Relaxed point defects in MgAl2Se2S2 (R-3m)

Each is one defect in a periodic cell, named by the atoms that it adds and removes. Nearby atoms may have rearranged, and its site needn't be the most stable one. Unless it was free, the lattice is the bulk crystal's, which may come from another functional.

One S vacancy (Al14Mg7S13Se14), relaxed in r2SCAN+rVV10:
48
Lattice="-9.4984 -3.2903 0 -7.5987 6.5807 0 -1.8997 -1.0968 -12.5518" pbc="T T T"
Mg -11.311 -4.337 -12.524
Mg -5.789 -1.046 -12.521
Mg -11.398 2.116 -12.538
S -3.801 -0.04 -11.29
S -13.26 3.319 -11.291
S -9.539 3.323 -11.294
S -9.448 -3.265 -11.21
S -15.199 0.005 -11.241
S -11.406 -0.037 -11.209
S -7.647 0.038 -11.21
Al -15.197 0.022 -9.079
Al -3.795 0.011 -9.113
Al -13.288 3.318 -9.112
Al -9.509 3.326 -9.115
Al -9.49 -3.264 -9.048
Al -11.398 0.008 -9.047
Al -7.614 0.031 -9.048
Se -13.312 -1.103 -7.999
Se -9.502 -1.08 -7.951
Se -5.697 -1.078 -8.016
Se -15.176 2.213 -8.004
Se -11.399 2.222 -8.014
Se -7.62 2.236 -8.003
Se -9.509 5.5 -8.009
Se -11.391 -0.015 -4.592
Se -7.597 -0.017 -4.592
Se -13.301 3.279 -4.592
Se -5.698 3.265 -4.592
Se -9.581 -3.363 -4.466
Se -3.703 -0.07 -4.466
Se -9.502 3.379 -4.479
Al -9.495 -1.155 -3.534
Al -5.671 -1.094 -3.537
Al -3.803 2.144 -3.539
Al -15.219 2.189 -3.537
Al -11.373 2.186 -3.542
Al -7.64 2.187 -3.542
Al -9.503 5.446 -2.806
S -9.519 -1.114 -1.351
S -5.689 -1.092 -1.354
S -15.214 2.184 -1.354
S -11.383 2.212 -1.36
S -7.616 2.207 -1.358
S -3.78 2.175 -1.356
Mg -11.405 0.008 -0.038
Mg -7.608 0.002 -0.039
Mg -13.295 3.285 -0.048
Mg -5.694 3.291 -0.049

One interstitial Mg atom (Al14Mg8S14Se14), relaxed in r2SCAN+rVV10:
50
Lattice="-9.4984 -3.2903 0 -7.5987 6.5807 0 -1.8997 -1.0968 -12.5518" pbc="T T T"
Mg -11.35 -4.313 -12.526
Mg -9.498 -1.108 -12.493
Mg -13.322 -1.023 -12.538
Mg -7.605 2.181 -12.536
S -9.467 -3.29 -11.183
S -15.244 -0.02 -11.168
S -11.403 -0.021 -11.217
S -7.601 0.029 -11.215
S -13.354 3.279 -11.249
S -9.556 3.357 -11.078
S -3.791 0.011 -11.043
Mg -11.615 4.34 -10.057
Al -13.451 2.182 -9.31
Al -9.507 -3.135 -8.998
Al -7.523 -0.004 -9.024
Al -14.872 0.105 -8.976
Al -11.674 0.222 -9.042
Al -9.197 3.288 -8.88
Al -3.821 0.207 -8.807
Se -5.637 -1.117 -8.046
Se -9.561 -0.928 -8.049
Se -7.347 2.187 -7.94
Se -11.239 2.381 -7.947
Se -9.467 5.551 -7.942
Se -15.349 2.318 -7.812
Se -13.189 -1.091 -7.625
Se -11.38 -0.01 -4.591
Se -7.606 -0.008 -4.579
Se -13.319 3.276 -4.609
Se -5.691 3.274 -4.567
Se -9.515 -3.297 -4.536
Se -3.782 -0.028 -4.528
Se -9.483 3.306 -4.548
Al -9.499 -1.103 -3.476
Al -5.716 -1.123 -3.51
Al -15.203 2.177 -3.499
Al -11.414 2.187 -3.547
Al -7.595 2.175 -3.489
Al -3.784 2.187 -3.503
Al -9.493 5.475 -3.417
S -11.454 2.205 -1.385
S -9.531 -1.066 -1.31
S -5.738 -1.125 -1.346
S -15.251 2.163 -1.328
S -7.595 2.186 -1.321
S -3.782 2.228 -1.335
S -9.501 5.499 -1.237
Mg -3.894 0.073 -0.08
Mg -9.541 3.195 -0.072
Mg -13.368 3.232 -0.045

One interstitial Mg atom (Al14Mg8S14Se14, charge +1, atomic moments summing to 0.4 μB), loosely relaxed in r2SCAN+rVV10:
50
Lattice="-9.4984 -3.2903 0 -7.5987 6.5807 0 -1.8997 -1.0968 -12.5518" pbc="T T T"
Mg -11.375 -4.298 -12.479
Mg -13.32 -1.11 -12.547
Mg -9.501 -1.044 -12.523
Mg -7.673 2.233 -12.543
S -13.393 3.293 -11.35
S -9.489 -3.219 -11.195
S -7.607 0.089 -11.179
S -11.531 0.127 -11.091
S -9.578 3.373 -11.056
S -3.813 -0.044 -11.012
S -15.107 0.063 -11.005
Al -13.403 1.504 -10.06
Mg -11.794 4.246 -9.923
Al -9.378 -3.314 -9.009
Al -7.435 -0.075 -8.999
Al -11.28 0.081 -8.875
Al -9.294 3.236 -8.85
Al -3.721 0.191 -8.783
Al -15.137 -0.034 -8.746
Se -5.553 -1.088 -7.961
Se -15.073 2.223 -8.027
Se -11.318 2.303 -7.995
Se -9.384 -1.112 -7.95
Se -9.392 5.506 -7.906
Se -7.492 2.086 -7.814
Se -13.141 -1.021 -7.699
Se -11.393 0.026 -4.558
Se -7.638 0.04 -4.57
Se -3.795 0.046 -4.554
Se -13.325 3.307 -4.587
Se -9.505 -3.246 -4.541
Se -9.515 3.343 -4.524
Se -5.715 3.319 -4.549
Al -5.725 -1.067 -3.558
Al -9.512 -1.064 -3.45
Al -15.216 2.22 -3.487
Al -11.432 2.218 -3.507
Al -7.619 2.218 -3.483
Al -3.807 2.236 -3.49
Al -9.505 5.538 -3.463
S -5.754 -1.015 -1.389
S -9.517 -1.036 -1.272
S -15.272 2.195 -1.303
S -11.477 2.187 -1.331
S -7.641 2.229 -1.302
S -3.838 2.303 -1.307
S -9.512 5.614 -1.283
Mg -13.422 3.377 -0.165
Mg -9.553 3.355 -0.183
Mg -3.904 0.131 -0.12

One interstitial S atom (Al14Mg7S15Se14), loosely relaxed in r2SCAN+rVV10:
50
Lattice="-9.4984 -3.2903 0 -7.5987 6.5807 0 -1.8997 -1.0968 -12.5518" pbc="T T T"
Mg -9.546 -1.063 -12.548
S -11.53 -0.044 -11.265
S -13.452 3.234 -11.267
S -9.579 -3.257 -11.228
S -7.569 -0.087 -11.219
S -15.27 0.01 -11.23
S -3.921 0.115 -11.218
S -9.249 2.266 -10.901
S -10.331 4.134 -10.901
Al -9.473 -3.188 -9.06
Al -15.168 0.081 -9.06
Al -11.367 0.124 -9.103
Al -13.249 3.371 -9.109
Al -7.533 0.117 -9.048
Al -3.732 0.093 -9.043
Al -9.45 3.39 -8.928
Se -13.261 -0.995 -7.989
Se -9.468 -0.97 -8.021
Se -5.637 -1.036 -8.001
Se -15.173 2.289 -8.008
Se -11.411 2.266 -7.937
Se -7.494 2.273 -7.865
Se -9.429 5.635 -7.866
Se -11.445 -0.007 -4.657
Se -9.54 -3.306 -4.598
Se -7.636 -0.002 -4.639
Se -3.856 -0.027 -4.633
Se -13.375 3.276 -4.602
Se -9.545 3.276 -4.62
Se -5.745 3.293 -4.59
Al -9.548 -1.096 -3.574
Al -11.461 2.177 -3.559
Al -3.837 2.17 -3.574
Al -5.76 -1.111 -3.528
Al -15.26 2.18 -3.484
Al -7.653 2.172 -3.529
Al -9.56 5.467 -3.538
S -5.773 -1.089 -1.369
S -9.555 -0.983 -1.415
S -3.779 2.122 -1.41
S -11.508 2.22 -1.4
S -7.643 2.213 -1.365
S -9.515 5.461 -1.373
S -15.312 2.167 -1.309
Mg -9.564 -3.099 -0.133
Mg -11.496 0.057 -0.055
Mg -5.612 3.205 -0.13
Mg -3.82 -0.075 -0.033
Mg -9.601 3.25 -0.032
Mg -13.423 3.29 -0.012

One interstitial S atom (Al14Mg7S15Se14, charge +2), relaxed in r2SCAN+rVV10:
50
Lattice="-9.4984 -3.2903 0 -7.5987 6.5807 0 -1.8997 -1.0968 -12.5518" pbc="T T T"
Mg -13.339 -1.148 -12.546
S -15.183 0.032 -11.174
S -7.605 0.009 -11.171
S -3.825 -0.014 -11.179
S -11.432 2.207 -11.165
S -9.518 -3.279 -11.149
S -11.372 -0.178 -11.052
S -9.405 3.389 -11.06
S -13.346 3.339 -11.05
Al -9.505 -3.246 -8.973
Al -15.19 0.034 -8.998
Al -7.598 0.045 -8.996
Al -3.803 0.038 -9.005
Al -11.379 -0.022 -8.837
Al -13.329 3.344 -8.801
Al -9.454 3.358 -8.831
Se -13.33 -1.085 -7.885
Se -9.448 -1.082 -7.858
Se -5.703 -1.017 -7.878
Se -15.241 2.198 -7.876
Se -7.566 2.216 -7.873
Se -9.511 5.565 -7.865
Se -11.389 2.219 -7.823
Se -9.481 -3.288 -4.601
Se -11.38 -0.056 -4.62
Se -7.572 -0.054 -4.593
Se -3.833 -0.018 -4.617
Se -13.329 3.266 -4.596
Se -5.675 3.296 -4.626
Se -9.488 3.265 -4.48
Al -11.469 2.117 -3.574
Al -7.513 2.128 -3.573
Al -9.507 5.546 -3.576
Al -9.485 -1.111 -3.496
Al -5.688 -1.145 -3.488
Al -15.222 2.166 -3.496
Al -3.802 2.17 -3.545
S -11.538 2.109 -1.387
S -7.451 2.107 -1.385
S -3.799 2.211 -1.373
S -9.51 5.643 -1.39
S -5.646 -1.153 -1.308
S -9.484 -1.024 -1.322
S -15.284 2.173 -1.319
Mg -9.49 3.284 -1.095
Mg -9.504 -3.185 -0.014
Mg -7.525 -0.052 -0.01
Mg -3.827 0.092 -0.033
Mg -13.404 3.247 -0.032
Mg -5.629 3.281 -0.003

One interstitial S atom (Al14Mg7S15Se14, charge +1, atomic moments summing to 0.7 μB), loosely relaxed in r2SCAN+rVV10:
50
Lattice="-9.4984 -3.2903 0 -7.5987 6.5807 0 -1.8997 -1.0968 -12.5518" pbc="T T T"
S -9.575 -3.27 -11.222
S -7.567 -0.064 -11.209
S -15.299 0.02 -11.233
S -11.449 0.024 -11.238
S -3.852 0.121 -11.207
S -13.322 3.256 -11.249
S -9.321 2.269 -10.885
S -10.253 4.113 -10.879
Al -15.199 0.085 -9.061
Al -11.394 0.102 -9.05
Al -13.29 3.365 -9.069
Al -9.499 -3.196 -9.05
Al -7.556 0.086 -9.031
Al -3.767 0.103 -9.021
Al -9.516 3.37 -8.807
Se -13.3 -0.991 -7.973
Se -9.49 -0.991 -7.994
Se -5.661 -1.038 -7.981
Se -15.202 2.28 -7.997
Se -11.462 2.248 -7.886
Se -7.529 2.263 -7.876
Se -9.466 5.639 -7.849
Se -11.439 -0.014 -4.67
Se -9.531 -3.299 -4.596
Se -7.62 -0.007 -4.64
Se -3.847 -0.031 -4.629
Se -13.375 3.283 -4.61
Se -9.538 3.275 -4.614
Se -5.732 3.294 -4.599
Al -9.538 -1.085 -3.582
Al -11.467 2.17 -3.591
Al -7.635 2.169 -3.555
Al -3.827 2.167 -3.583
Al -9.547 5.472 -3.552
Al -5.748 -1.114 -3.524
Al -15.254 2.179 -3.495
S -5.744 -1.092 -1.356
S -9.548 -0.946 -1.416
S -3.756 2.125 -1.413
S -11.553 2.194 -1.422
S -7.637 2.201 -1.378
S -9.506 5.471 -1.374
S -15.301 2.17 -1.313
Mg -9.542 -3.077 -0.213
Mg -9.656 3.219 -0.229
Mg -5.607 3.192 -0.187
Mg -7.613 0.01 -0.015
Mg -3.806 -0.037 -0.039
Mg -11.487 0.068 -0.048
Mg -13.397 3.308 -0.01

One interstitial S atom (Al32Mg16S33Se32, charge -1, atomic moments summing to 0.6 μB), relaxed in r2SCAN+rVV10:
113
Lattice="-15.1974 0 0 -7.5987 -13.1613 0 -7.5987 4.3871 12.5518" pbc="T T T"
Mg -3.804 -6.589 -0.001
Mg -5.689 -3.319 0.002
Mg -15.196 -0.024 0.039
Mg -17.059 -3.29 0.081
Mg -13.285 -3.28 0.129
Mg -9.509 -3.309 0.057
Mg -11.426 -0.053 0.084
S -13.31 -12.068 1.246
S -9.571 -12.038 1.249
S -17.105 -12.085 1.344
S -20.95 -12.012 1.331
S -19.018 -8.795 1.315
S -15.217 -8.809 1.288
S -11.437 -8.803 1.271
S -7.637 -8.795 1.313
S -13.308 -5.56 1.309
S -17.104 -5.509 1.348
S -9.507 -5.547 1.309
S -5.711 -5.518 1.332
S -7.578 -2.224 1.338
S -3.798 -2.203 1.335
S -15.157 -2.168 1.467
S -11.355 -2.216 1.46
Al -11.437 -8.789 3.434
Al -5.694 1.066 3.401
Al -2.166 1.161 3.392
Al -22.827 -8.816 3.478
Al -19.01 -8.848 3.476
Al -15.238 -8.823 3.451
Al -13.303 -5.648 3.47
Al -9.481 -5.578 3.473
Al -20.879 -5.546 3.497
Al -17.075 -5.486 3.517
Al -7.577 -2.277 3.508
Al -18.937 -2.244 3.502
Al -9.377 1.043 3.503
Al -13.744 1.105 3.461
Al -11.397 -2.209 3.667
Al -14.938 -2.075 3.668
S -12.999 -0.72 4.442
Se -13.324 -9.913 4.504
Se -9.582 -9.853 4.535
Se -7.449 -0.056 4.54
Se -3.906 -0.03 4.55
Se -20.935 -9.927 4.567
Se -17.095 -9.912 4.553
Se -15.22 -6.685 4.563
Se -11.384 -6.674 4.56
Se -7.582 -6.655 4.57
Se -18.985 -6.646 4.564
Se -9.427 -3.458 4.573
Se -5.649 -3.361 4.566
Se -17.027 -3.298 4.574
Se -15.687 0.156 4.632
Se -13.257 -3.644 4.658
Se -10.519 -0.264 5.057
Se -20.92 -5.498 7.915
Se -17.096 -5.498 7.917
Se -15.194 -2.203 7.939
Se -13.291 1.067 7.949
Se -26.601 -8.799 7.989
Se -22.813 -8.808 7.961
Se -18.985 -8.811 7.957
Se -15.187 -8.8 7.981
Se -24.721 -5.506 7.961
Se -13.299 -5.513 7.969
Se -22.818 -2.177 7.968
Se -19.007 -2.184 7.956
Se -11.409 -2.211 7.97
Se -20.898 1.086 8.003
Se -17.113 1.083 7.991
Se -9.472 1.102 8.032
Al -20.898 -9.902 9.028
Al -22.809 -6.602 9.018
Al -19.008 -6.591 8.984
Al -15.208 -6.595 9.033
Al -20.913 -3.303 9.004
Al -17.102 -3.303 9.001
Al -13.307 -3.311 9.036
Al -9.51 -3.306 9.039
Al -15.196 -0.016 9.046
Al -24.705 -9.895 9.079
Al -17.083 -9.875 9.087
Al -13.295 -9.888 9.096
Al -11.41 -6.605 9.071
Al -19.002 -0.007 9.09
Al -11.394 -0.015 9.06
Al -7.591 -0.002 9.11
S -19.025 -6.592 11.137
S -26.619 -6.628 11.23
S -22.829 -6.613 11.175
S -15.224 -6.601 11.188
S -24.713 -3.31 11.199
S -20.918 -3.305 11.16
S -17.104 -3.296 11.161
S -13.306 -3.3 11.197
S -19.011 0.002 11.248
S -15.201 -0.012 11.206
S -11.376 -0.008 11.22
S -17.127 3.265 11.238
S -13.313 3.256 11.187
S -9.485 3.271 11.244
S -22.776 0.006 11.268
S -20.9 3.264 11.256
Mg -24.721 -5.513 12.537
Mg -20.924 -5.497 12.484
Mg -17.13 -5.484 12.488
Mg -13.332 -5.488 12.528
Mg -22.812 -2.214 12.538
Mg -19.014 -2.218 12.516
Mg -15.208 -2.211 12.534
Mg -15.22 4.353 12.536
Mg -11.418 4.367 12.495

One Al vacancy (Al13Mg7S14Se14, charge -1), relaxed in r2SCAN+rVV10:
48
Lattice="-9.4984 -3.2903 0 -7.5987 6.5807 0 -1.8997 -1.0968 -12.5518" pbc="T T T"
Mg -5.832 -1.028 -12.511
S -3.834 0.013 -11.256
S -9.648 3.395 -11.338
S -9.549 -3.262 -11.173
S -15.254 0.029 -11.207
S -11.461 0.04 -11.209
S -7.71 0.079 -11.183
S -13.329 3.324 -11.24
Al -9.57 3.385 -9.153
Al -15.238 0.08 -9.055
Al -11.431 0.055 -9.051
Al -3.826 0.067 -9.097
Al -13.336 3.349 -9.079
Al -9.538 -3.226 -9.017
Al -7.652 0.08 -9.031
Se -13.345 -1.05 -7.979
Se -5.728 -1.027 -7.997
Se -15.219 2.256 -7.959
Se -11.43 2.264 -8.009
Se -7.677 2.298 -8.02
Se -9.564 5.532 -7.976
Se -9.543 -1.031 -7.937
Se -9.317 -3.387 -4.662
Se -9.359 3.037 -4.691
Se -11.298 -0.18 -4.548
Se -7.333 -0.113 -4.528
Se -5.521 3.13 -4.534
Se -13.125 3.206 -4.543
Se -3.2 -0.386 -3.661
Al -9.309 -1.308 -3.588
Al -15.135 2.137 -3.575
Al -11.176 2.078 -3.57
Al -7.55 2.118 -3.55
Al -3.643 2.084 -3.356
Al -5.544 -1.268 -3.348
S -9.887 5.696 -1.654
S -9.522 -1.059 -1.401
S -15.243 2.224 -1.377
S -11.441 2.175 -1.384
S -7.65 2.222 -1.356
S -5.817 -1.111 -1.211
S -3.875 2.284 -1.22
Mg -9.513 -3.182 -0.119
Mg -9.606 3.29 -0.142
Mg -11.426 0.031 -0.024
Mg -7.695 0.04 -0.004
Mg -13.354 3.28 -0.004
Mg -5.802 3.365 -0.031

One Al vacancy (Al13Mg7S14Se14, charge +1), loosely relaxed in r2SCAN+rVV10:
48
Lattice="-9.4984 -3.2903 0 -7.5987 6.5807 0 -1.8997 -1.0968 -12.5518" pbc="T T T"
Mg -7.563 2.251 -12.547
Mg -11.162 -4.256 -12.373
Mg -5.871 -0.984 -12.303
Mg -11.372 1.994 -12.298
S -3.771 -0.062 -11.253
S -13.225 3.325 -11.251
S -9.52 3.36 -11.252
S -15.154 0.008 -11.207
S -9.324 -3.223 -11.126
S -11.389 -0.136 -11.111
S -7.703 0.113 -11.126
Al -3.771 0.014 -9.07
Al -13.265 3.315 -9.059
Al -9.478 3.34 -9.068
Al -9.435 -3.251 -8.957
Al -15.163 0.028 -9.04
Al -7.607 0.051 -8.959
Al -11.359 -0.013 -8.944
Se -5.676 -1.073 -7.979
Se -11.367 2.226 -7.974
Se -9.48 5.514 -7.971
Se -13.297 -1.115 -7.938
Se -15.127 2.201 -7.942
Se -7.595 2.267 -7.944
Se -9.464 -1.077 -7.848
Se -9.456 -3.309 -4.601
Se -13.317 3.28 -4.567
Se -3.749 -0.139 -4.533
Se -11.38 -0.016 -4.539
Se -7.653 0.076 -4.524
Se -5.643 3.234 -4.528
Se -9.541 3.429 -4.525
Al -9.491 -1.234 -3.507
Al -5.773 -1.123 -3.502
Al -15.271 2.228 -3.519
Al -11.435 2.196 -3.491
Al -7.565 2.246 -3.428
Al -3.735 2.169 -3.448
S -10.375 4.978 -3.082
S -9.487 -1.136 -1.315
S -5.651 -1.053 -1.322
S -3.761 2.12 -1.288
S -15.188 2.212 -1.328
S -11.31 2.211 -1.313
S -7.621 2.28 -1.269
Mg -11.379 -0.021 0
Mg -7.591 0.01 -0.013
Mg -13.246 3.282 -0.03

One Al vacancy (Al13Mg7S14Se14, atomic moments summing to 0.6 μB), loosely relaxed in r2SCAN+rVV10:
48
Lattice="-9.4984 -3.2903 0 -7.5987 6.5807 0 -1.8997 -1.0968 -12.5518" pbc="T T T"
Mg -7.624 2.206 -12.541
Mg -11.211 -4.28 -12.438
Mg -11.414 1.952 -12.365
S -3.811 -0.111 -11.311
S -13.252 3.286 -11.283
S -9.565 3.325 -11.267
S -15.201 -0.023 -11.2
S -7.638 0.019 -11.185
S -9.391 -3.269 -11.123
S -11.421 -0.164 -11.12
Al -3.792 -0.023 -9.131
Al -13.285 3.299 -9.101
Al -9.501 3.311 -9.084
Al -9.467 -3.282 -8.958
Al -15.186 0.003 -9.041
Al -11.383 -0.032 -8.958
Al -7.606 0.016 -9.027
Se -13.314 -1.159 -7.963
Se -5.683 -1.098 -8.002
Se -15.139 2.182 -7.956
Se -11.396 2.206 -7.99
Se -7.619 2.224 -7.975
Se -9.518 5.485 -7.98
Se -9.475 -1.088 -7.886
Se -9.33 -3.228 -4.73
Se -11.335 0.03 -4.531
Se -7.564 0.081 -4.538
Se -13.203 3.307 -4.516
Se -5.642 3.295 -4.542
Se -9.443 3.451 -4.41
Se -3.616 -0.077 -4.19
Al -15.226 2.275 -3.556
Al -9.441 -1.214 -3.549
Al -5.743 -1.098 -3.462
Al -11.282 2.244 -3.463
Al -7.596 2.261 -3.459
Al -3.746 2.286 -3.45
S -2.485 -0.918 -2.47
S -15.253 2.179 -1.354
S -9.525 -1.145 -1.349
S -5.819 -1.132 -1.291
S -11.374 2.169 -1.281
S -7.634 2.219 -1.277
S -3.832 2.196 -1.288
Mg -3.927 -0.018 -0.067
Mg -11.418 -0.051 -0.021
Mg -7.634 -0.005 0.001
Mg -13.307 3.238 -0.026

One Mg vacancy (Al14Mg6S14Se14), relaxed in r2SCAN+rVV10:
48
Lattice="-9.4984 -3.2903 0 -7.5987 6.5807 0 -1.8997 -1.0968 -12.5518" pbc="T T T"
Mg -13.426 -1.18 -12.449
Mg -5.652 -0.984 -12.449
Mg -9.277 -1.122 -12.286
Mg -11.339 2.015 -12.267
S -9.503 -3.315 -11.257
S -13.261 3.31 -11.283
S -11.397 -0.196 -11.196
S -15.224 0.036 -11.194
S -3.788 -0.005 -11.173
S -9.547 3.343 -11.248
S -7.525 0.118 -11.133
Al -9.49 -3.27 -9.118
Al -13.281 3.323 -9.101
Al -9.498 3.309 -9.112
Al -15.208 0.025 -9.032
Al -11.405 -0.021 -9.022
Al -7.586 0.043 -8.97
Al -3.813 0.023 -9.041
Se -9.498 -1.091 -7.957
Se -15.177 2.23 -8.01
Se -11.404 2.197 -8.013
Se -9.492 5.497 -7.983
Se -13.32 -1.075 -7.937
Se -5.701 -1.107 -7.938
Se -7.618 2.242 -7.929
Se -9.401 -3.35 -4.873
Se -11.448 0.019 -4.608
Se -3.839 0.032 -4.626
Se -5.75 3.233 -4.613
Se -13.241 3.292 -4.606
Se -7.65 -0.029 -4.458
Se -9.498 3.337 -4.461
Al -9.607 -1.265 -3.688
Al -9.418 5.644 -3.697
Al -15.147 2.15 -3.557
Al -5.689 -1.129 -3.476
Al -3.85 2.206 -3.49
Al -11.407 2.184 -3.437
Al -7.612 2.191 -3.413
S -9.958 -1.812 -1.54
S -1.497 -0.364 -1.548
S -15.157 2.207 -1.439
S -5.581 -1.087 -1.319
S -11.299 2.136 -1.281
S -7.659 2.086 -1.256
S -3.917 2.239 -1.33
Mg -13.341 3.273 -0.022
Mg -5.786 3.421 -0.002

One Mg vacancy (Al14Mg6S14Se14, charge +2), relaxed in r2SCAN+rVV10:
48
Lattice="-9.4984 -3.2903 0 -7.5987 6.5807 0 -1.8997 -1.0968 -12.5518" pbc="T T T"
Mg -9.492 -1.238 -12.365
Mg -7.831 2.088 -12.369
Mg -13.57 -1.163 -12.341
Mg -5.93 -1.006 -12.264
Mg -15.229 2.235 -12.336
Mg -11.48 1.914 -12.25
S -9.658 -3.427 -11.299
S -3.877 -0.104 -11.322
S -9.678 3.288 -11.312
S -11.52 -0.267 -11.185
S -15.421 0.002 -11.201
S -13.306 3.286 -11.198
S -7.777 -0.012 -11.056
Al -3.89 -0.049 -9.155
Al -9.595 -3.337 -9.141
Al -9.602 3.259 -9.149
Al -11.503 -0.076 -9.004
Al -15.316 -0.037 -9.017
Al -13.356 3.266 -9.012
Al -7.692 -0.019 -8.879
Se -13.425 -1.173 -7.996
Se -11.465 2.132 -7.997
Se -15.282 2.17 -8.019
Se -9.602 5.441 -8.04
Se -9.612 -1.177 -7.948
Se -5.75 -1.129 -7.944
Se -7.735 2.21 -7.93
Se -9.299 -3.198 -5.017
Se -5.572 3.267 -4.656
Se -7.366 0.092 -4.62
Se -11.304 0.152 -4.617
Se -13.08 3.392 -4.608
Se -3.547 0.069 -4.383
Se -9.318 3.436 -4.377
Al -9.351 -1.056 -3.886
Al -15.075 2.253 -3.887
Al -9.08 5.699 -3.613
Al -5.544 -1.055 -3.431
Al -7.44 2.22 -3.419
Al -11.271 2.278 -3.396
Al -3.671 2.316 -3.447
S -9.641 -1.454 -1.66
S -15.56 2.214 -1.658
S -7.947 6.363 -1.464
S -5.67 -1.139 -1.275
S -7.748 2.019 -1.285
S -11.483 2.135 -1.252
S -3.978 2.262 -1.306

One Mg vacancy (Al14Mg6S14Se14, charge +1, atomic moments summing to 0.7 μB), relaxed in r2SCAN+rVV10:
48
Lattice="-9.4984 -3.2903 0 -7.5987 6.5807 0 -1.8997 -1.0968 -12.5518" pbc="T T T"
Mg -13.372 -1.164 -12.496
Mg -5.689 -0.986 -12.452
Mg -7.695 2.311 -12.54
Mg -9.289 -1.129 -12.312
Mg -11.361 2.022 -12.295
S -9.513 -3.353 -11.266
S -13.26 3.319 -11.275
S -11.382 -0.195 -11.202
S -15.217 -0.008 -11.203
S -3.798 -0.027 -11.165
S -9.577 3.405 -11.245
S -7.559 0.122 -11.122
Al -9.49 -3.286 -9.113
Al -13.29 3.311 -9.088
Al -9.511 3.317 -9.08
Al -15.212 0.012 -9.028
Al -11.408 -0.036 -9.019
Al -3.821 0.018 -9.005
Al -7.6 0.04 -8.949
Se -9.505 -1.11 -7.959
Se -15.186 2.213 -8.013
Se -11.407 2.184 -8.017
Se -9.497 5.497 -7.976
Se -13.325 -1.079 -7.934
Se -5.71 -1.113 -7.938
Se -7.628 2.246 -7.929
Se -9.402 -3.345 -4.867
Se -11.442 0.022 -4.606
Se -3.834 0.038 -4.626
Se -5.745 3.238 -4.606
Se -13.245 3.293 -4.599
Se -7.65 -0.017 -4.453
Se -9.49 3.338 -4.471
Al -9.6 -1.255 -3.693
Al -9.421 5.637 -3.705
Al -15.156 2.157 -3.581
Al -5.687 -1.119 -3.488
Al -11.397 2.192 -3.452
Al -3.843 2.209 -3.503
Al -7.612 2.202 -3.412
S -9.909 -1.835 -1.534
S -1.504 -0.352 -1.546
S -15.113 2.188 -1.434
S -5.597 -1.075 -1.322
S -11.298 2.15 -1.288
S -3.893 2.27 -1.327
S -7.647 2.111 -1.247
Mg -13.297 3.282 -0.014
